Relaxed point defects in NiSiO3 (C2/c)

Each is one defect in a periodic cell, named by the atoms that it adds and removes. Nearby atoms may have rearranged, and its site needn't be the most stable one. Unless it was free, the lattice is the bulk crystal's, which may come from another functional.

One O vacancy (Ni16O47Si16), relaxed in r2SCAN+U:
79
Lattice="-10.0008 0 0.0189 -2.024 8.779 4.8935 0 17.558 0" pbc="T T T"
O -1.764 4.662 0.562
O -6.76 8.953 0.579
O -1.738 13.386 0.564
O -6.744 17.786 0.596
O -4.082 15.384 0.737
O -4.148 3.586 0.816
O -4.125 6.612 0.761
O -9.182 7.971 0.827
O -9.067 10.952 0.795
O -4.136 12.363 0.812
O -9.157 16.78 0.829
Si -8.422 3.39 0.966
Si -3.362 7.996 1.001
Si -8.336 12.357 1.007
Si -3.337 16.778 0.989
Ni -5.54 5.191 1.228
Ni -0.538 6.533 1.201
Ni -5.504 13.995 1.219
Ni -0.512 15.32 1.228
Ni -10.474 18.432 1.225
Ni -5.49 19.69 1.23
Ni -0.518 9.624 1.254
Ni -5.474 10.932 1.254
Si -2.657 3.623 1.465
Si -7.692 7.949 1.474
Si -2.654 12.385 1.489
Si -7.664 16.756 1.479
O -6.9 3.499 1.624
O -1.844 16.774 1.642
O -6.972 6.542 1.699
O -1.872 7.973 1.657
O -6.844 12.36 1.652
O -6.941 15.351 1.688
O -1.877 19.8 1.691
O -1.904 11.003 1.775
O -9.293 4.475 1.886
O -4.258 9.025 1.913
O -9.26 13.384 1.888
O -4.257 17.774 1.909
O -7.771 8.5 3.034
O -2.765 13.006 3.008
O -7.756 17.297 3.037
O -2.755 21.741 3.01
O -10.11 6.507 3.179
O -5.047 11.009 3.225
O -10.128 15.316 3.227
O -10.142 18.371 3.249
O -5.075 19.754 3.205
O -10.165 9.575 3.311
O -5.193 13.985 3.254
O -5.178 22.736 3.254
Si -9.383 13.916 3.446
Si -9.364 22.664 3.404
Si -4.329 9.602 3.459
Si -4.348 18.354 3.452
Ni -6.545 6.6 3.666
Ni -11.508 7.925 3.688
Ni -6.511 12.337 3.681
Ni -6.557 15.401 3.679
Ni -1.525 16.732 3.669
Ni -11.496 19.807 3.703
Ni -6.525 21.088 3.663
Ni -11.465 11.055 3.818
Si -8.661 9.546 3.928
Si -3.703 13.995 3.899
Si -8.669 18.32 3.941
Si -3.689 22.738 3.913
O -2.833 9.606 4.113
O -7.895 10.928 4.137
O -7.893 13.945 4.101
O -2.986 15.405 4.127
O -2.856 18.376 4.1
O -7.881 22.708 4.081
O -2.958 24.144 4.149
O -7.914 19.705 4.184
O -10.291 12.855 4.317
O -10.279 21.667 4.338
O -5.265 8.606 4.356
O -5.281 17.363 4.359
